Relaxed structures: R-3c Al2O3(01-12) on R-3m SrCN2(11-20)

3 cells of Al2O3(01-12) on 2 of SrCN2(11-20), with [20-2-1] along [2-201]; the film is strained by −1.5% and −3.9% in the plane and +2.5% along its normal. The learned potential PET-MAD placed the film on the substrate, for up to three pairs of terminations. DFT then relaxed up to 6 Å on each side of the interface, with the rest of the substrate held and the rest of the film rigid, and the same atoms of each slab alone.

The interface (60 Al, 20 C, 40 N, 90 O and 20 Sr atoms), relaxed in r2SCAN+rVV10:
230
Lattice="2.71 6.2362 0 -8.356 6.2362 0 0 0 50.4" pbc="T T F"
Sr -1.385 3.13 7.247
N -6.584 5.555 7.188
N -1.051 5.555 7.188
C -5.571 6.248 7.159
C -0.038 6.248 7.159
N -4.557 6.94 7.166
N 0.976 6.94 7.166
Sr -4.208 9.366 7.247
Sr -8.345 6.241 8.968
Sr -2.812 6.241 8.968
N 0.255 2.61 9.081
C -4.164 3.121 9.075
N -3.051 3.634 9.058
N -2.568 8.847 9.081
C -6.987 9.357 9.075
N -5.873 9.87 9.058
N -6.709 5.734 11.027
N -1.176 5.734 11.027
C -5.587 6.236 11.016
C -0.054 6.236 11.016
N -4.464 6.739 11.015
N 1.069 6.739 11.015
Sr -1.409 3.118 11.068
Sr -4.232 9.355 11.068
Sr 0 0 13.02
N 0.232 2.61 13.02
C -4.178 3.118 13.02
C 1.355 3.118 13.02
N -3.055 3.626 13.02
Sr -2.823 6.236 13.02
N -2.591 8.846 13.02
N -5.878 9.863 13.02
Sr -1.411 3.118 14.996
N -6.712 5.728 14.996
N -1.179 5.728 14.996
C -5.59 6.236 14.996
C -0.057 6.236 14.996
N -4.467 6.744 14.996
N 1.066 6.744 14.996
Sr -4.235 9.354 14.996
Sr 0 0 16.972
N 0.232 2.61 16.972
C -4.178 3.118 16.972
C 1.355 3.118 16.972
N -3.055 3.626 16.972
Sr -2.823 6.236 16.972
N -2.591 8.846 16.972
N -5.878 9.863 16.972
Sr -1.411 3.118 18.948
N -6.712 5.728 18.948
N -1.179 5.728 18.948
C -5.59 6.236 18.948
C -0.057 6.236 18.948
N -4.467 6.744 18.948
N 1.066 6.744 18.948
Sr -4.235 9.354 18.948
N -2.453 8.803 20.684
Sr -0.045 0.082 20.947
C -4.056 3.081 20.851
Sr -2.736 6.192 20.919
C 1.307 3.183 21.039
N -2.953 3.593 21.014
N -5.925 9.931 20.976
N 0.187 2.679 21.1
N -4.544 6.837 22.633
Sr -4.011 9.357 22.612
C -5.614 6.257 22.753
N -6.691 5.671 22.865
N -1.22 5.744 23.016
C -0.092 6.22 23.039
N 1.055 6.694 23.066
Sr -1.522 3.136 23.259
N -1.852 8.918 23.874
C -4.04 3.552 24.534
Sr -5.707 11.774 24.697
Sr -3.143 6.846 24.801
N 0.683 2.64 25.032
C -6.449 8.879 24.99
N -3.392 4.427 25.125
N -5.214 8.985 25.055
O -1.034 4.32 26.816
O 1.591 4.715 26.789
O -7.524 6.381 26.783
O -4.845 6.681 26.771
O -2.861 8.435 26.793
O -2.911 2.425 26.915
Al 0.384 3.306 26.939
Al -2.847 4.194 26.958
Al -4.693 8.458 27.011
Al -6.083 5.464 27.301
Al -1.466 7.516 27.409
Al 1.774 6.328 27.46
O -4.539 4.499 27.839
O -2.448 6.016 27.756
O -6.401 8.687 27.764
O -4.334 10.19 27.784
O -0.538 1.858 27.861
O 0.057 6.552 27.964
Al -0.906 5.102 28.582
Al -4.068 6.233 28.596
Al -2.803 9.373 28.62
Al -6.015 10.327 28.622
Al -2.202 2.126 28.656
Al -7.326 7.379 28.653
O 0.504 4.057 29.024
O -5.995 6.195 29.011
O -4.064 8.003 29
O -2.186 3.849 29.053
O 2.462 5.885 29.068
O -1.43 8.259 29.077
O -3.89 5.58 30.341
O -1.233 5.807 30.349
O -5.767 9.709 30.349
O -3.13 9.984 30.342
O 0.656 1.661 30.367
O 0.718 7.654 30.367
Al 0.709 3.439 30.723
Al -2.517 4.457 30.725
Al -5.753 5.51 30.72
Al 2.08 6.527 30.746
Al -1.164 7.567 30.74
Al -4.392 8.598 30.711
O -3.471 3.072 31.481
O -0.947 3.62 31.487
O 1.128 5.149 31.481
O -7.42 5.699 31.479
O -5.352 7.226 31.471
O -2.835 7.779 31.476
Al -1.905 2.242 32.218
Al -0.542 5.341 32.219
Al -3.787 6.399 32.218
Al -7.016 7.42 32.219
Al -2.424 9.499 32.219
Al -5.669 10.557 32.218
O -0.537 1.114 32.567
O -5.076 5.034 32.566
O -2.419 5.272 32.567
O -0.484 7.113 32.566
O -6.958 9.191 32.566
O -4.301 9.429 32.567
O -2.264 2.84 33.933
O -0.328 4.679 33.934
O -6.802 6.757 33.934
O -4.146 6.997 33.933
O -2.21 8.836 33.934
O -6.028 11.155 33.933
Al -0.323 0.453 34.282
Al 1.042 3.553 34.281
Al -2.205 4.61 34.282
Al -5.432 5.631 34.281
Al -0.84 7.71 34.281
Al -4.087 8.768 34.282
O 0.085 2.175 35.029
O -3.869 4.802 35.03
O -1.798 6.333 35.029
O 0.723 6.881 35.03
O -5.751 8.96 35.03
O -3.679 10.49 35.029
Al -1.58 2.366 35.779
Al -0.234 5.503 35.777
Al -3.462 6.524 35.779
Al -6.708 7.582 35.777
Al -2.116 9.661 35.777
Al -5.344 10.681 35.779
O -1.523 4.138 36.126
O 1.135 4.376 36.127
O -7.997 6.216 36.126
O -5.34 6.454 36.127
O -3.405 8.295 36.126
O -0.748 8.533 36.127
O -1.366 1.704 37.494
O -5.185 4.022 37.493
O -3.248 5.861 37.494
O -0.593 6.101 37.493
O -7.067 8.18 37.493
O -5.13 10.019 37.494
Al 0.004 0.578 37.841
Al 1.349 3.714 37.841
Al -1.878 4.735 37.841
Al -5.125 5.793 37.841
Al -0.533 7.872 37.841
Al -3.76 8.893 37.841
O -2.836 3.358 38.589
O -0.316 3.906 38.59
O 1.756 5.436 38.589
O -6.79 5.985 38.59
O -4.718 7.515 38.589
O -2.198 8.064 38.59
Al -1.273 2.526 39.336
Al -4.502 3.549 39.337
Al 0.09 5.628 39.337
Al -3.155 6.684 39.336
Al -6.384 7.707 39.337
Al -5.037 10.841 39.336
O 0.098 1.408 39.705
O -4.437 5.316 39.705
O -1.784 5.565 39.705
O 0.155 7.395 39.705
O -6.319 9.473 39.705
O -3.666 9.723 39.705
O -1.611 3.14 41.02
O 0.326 4.97 41.021
O -6.148 7.049 41.021
O -3.493 7.297 41.02
O -1.556 9.128 41.021
O -5.375 11.454 41.02
Al 0.307 0.756 41.441
Al -1.575 4.913 41.441
Al -4.79 5.905 41.44
Al -0.198 7.984 41.44
Al -3.457 9.071 41.441
Al -6.672 10.063 41.44
O 0.726 2.461 42.228
O -5.748 4.54 42.228
O -3.232 5.095 42.229
O -1.156 6.618 42.228
O 1.36 7.173 42.229
O -5.114 9.252 42.229
Al -1.023 2.761 42.799
Al -4.162 3.584 42.8
Al 0.43 5.663 42.8
Al -2.905 6.918 42.799
Al -6.044 7.742 42.8
Al -4.787 11.076 42.799
O -2.761 2.625 43.218
O -0.82 4.447 43.218
O 1.831 4.704 43.218
O -7.294 6.526 43.218
O -4.643 6.782 43.218
O -2.702 8.605 43.218

The strained slab of R-3c Al2O3(01-12) alone (60 Al and 90 O atoms), relaxed in r2SCAN+rVV10:
150
Lattice="2.71 6.2362 0 -8.356 6.2362 0 0 0 30.24" pbc="T T F"
O -2.963 2.531 6.936
O -1.022 4.351 6.936
O 1.629 4.609 6.936
O -7.496 6.43 6.936
O -4.846 6.688 6.936
O -2.904 8.509 6.936
Al 0.378 3.389 7.349
Al -2.764 4.218 7.349
Al -6.096 5.468 7.349
Al 1.828 6.296 7.349
Al -1.504 7.547 7.349
Al -4.646 8.375 7.349
O -0.552 1.881 7.926
O -4.511 4.514 7.927
O -2.434 6.038 7.926
O 0.081 6.593 7.927
O -6.393 8.672 7.927
O -4.316 10.196 7.926
Al -2.213 2.064 8.708
Al -0.877 5.224 8.708
Al -4.095 6.221 8.708
Al -7.351 7.303 8.708
Al -2.759 9.382 8.708
Al -5.977 10.378 8.708
O -2.179 3.837 9.129
O 0.477 4.08 9.129
O 2.413 5.915 9.129
O -5.996 6.159 9.129
O -4.061 7.994 9.129
O -1.404 8.238 9.129
O 0.655 1.657 10.442
O -3.881 5.569 10.442
O -1.227 5.815 10.442
O 0.711 7.648 10.442
O -5.763 9.726 10.442
O -3.109 9.972 10.442
Al 0.719 3.425 10.817
Al -2.512 4.45 10.818
Al -5.755 5.504 10.817
Al 2.08 6.529 10.818
Al -1.163 7.583 10.817
Al -4.394 8.607 10.818
O -3.466 3.07 11.566
O -0.948 3.619 11.566
O 1.126 5.148 11.565
O -7.421 5.697 11.566
O -5.348 7.227 11.565
O -2.83 7.776 11.566
Al -1.903 2.241 12.303
Al -0.54 5.34 12.305
Al -3.785 6.398 12.303
Al -7.014 7.419 12.305
Al -2.422 9.498 12.305
Al -5.667 10.556 12.303
O -0.535 1.113 12.653
O -5.074 5.033 12.652
O -2.417 5.271 12.653
O -0.482 7.112 12.652
O -6.956 9.191 12.652
O -4.299 9.428 12.653
O -2.262 2.839 14.019
O -0.326 4.678 14.02
O -6.799 6.756 14.02
O -4.144 6.996 14.019
O -2.208 8.835 14.02
O -6.026 11.154 14.019
Al -0.321 0.452 14.368
Al 1.045 3.552 14.367
Al -2.202 4.609 14.368
Al -5.429 5.631 14.367
Al -0.837 7.709 14.367
Al -4.085 8.767 14.368
O 0.087 2.174 15.115
O -3.867 4.802 15.116
O -1.795 6.332 15.115
O 0.725 6.88 15.116
O -5.749 8.959 15.116
O -3.677 10.489 15.115
Al -1.578 2.365 15.865
Al -0.232 5.502 15.863
Al -3.46 6.523 15.865
Al -6.706 7.581 15.863
Al -2.114 9.66 15.863
Al -5.342 10.68 15.865
O -1.521 4.137 16.212
O 1.137 4.375 16.213
O -7.995 6.216 16.212
O -5.337 6.454 16.213
O -3.403 8.294 16.212
O -0.745 8.532 16.213
O -1.364 1.703 17.58
O -5.183 4.022 17.579
O -3.246 5.86 17.58
O -0.591 6.1 17.579
O -7.065 8.179 17.579
O -5.128 10.018 17.58
Al 0.006 0.577 17.926
Al 1.351 3.713 17.927
Al -1.876 4.734 17.926
Al -5.123 5.792 17.927
Al -0.531 7.871 17.927
Al -3.758 8.892 17.926
O -2.834 3.357 18.674
O -0.314 3.905 18.675
O 1.758 5.436 18.674
O -6.787 5.984 18.675
O -4.716 7.514 18.674
O -2.195 8.063 18.675
Al -1.27 2.526 19.422
Al -4.5 3.548 19.423
Al 0.092 5.627 19.423
Al -3.152 6.683 19.422
Al -6.382 7.706 19.423
Al -5.035 10.84 19.422
O 0.1 1.407 19.791
O -4.435 5.315 19.791
O -1.782 5.564 19.791
O 0.157 7.394 19.791
O -6.317 9.472 19.791
O -3.664 9.722 19.791
O -1.609 3.139 21.106
O 0.328 4.969 21.107
O -6.146 7.048 21.107
O -3.491 7.296 21.106
O -1.554 9.127 21.107
O -5.373 11.454 21.106
Al 0.309 0.755 21.526
Al -1.573 4.912 21.526
Al -4.788 5.905 21.526
Al -0.196 7.983 21.526
Al -3.455 9.07 21.526
Al -6.67 10.062 21.526
O 0.728 2.46 22.313
O -5.746 4.539 22.313
O -3.23 5.094 22.315
O -1.154 6.618 22.313
O 1.362 7.173 22.315
O -5.112 9.251 22.315
Al -1.021 2.76 22.885
Al -4.16 3.583 22.885
Al 0.432 5.662 22.885
Al -2.903 6.918 22.885
Al -6.042 7.741 22.885
Al -4.785 11.075 22.885
O -2.759 2.624 23.303
O -0.818 4.446 23.304
O 1.833 4.703 23.303
O -7.292 6.525 23.304
O -4.641 6.782 23.303
O -2.7 8.604 23.304
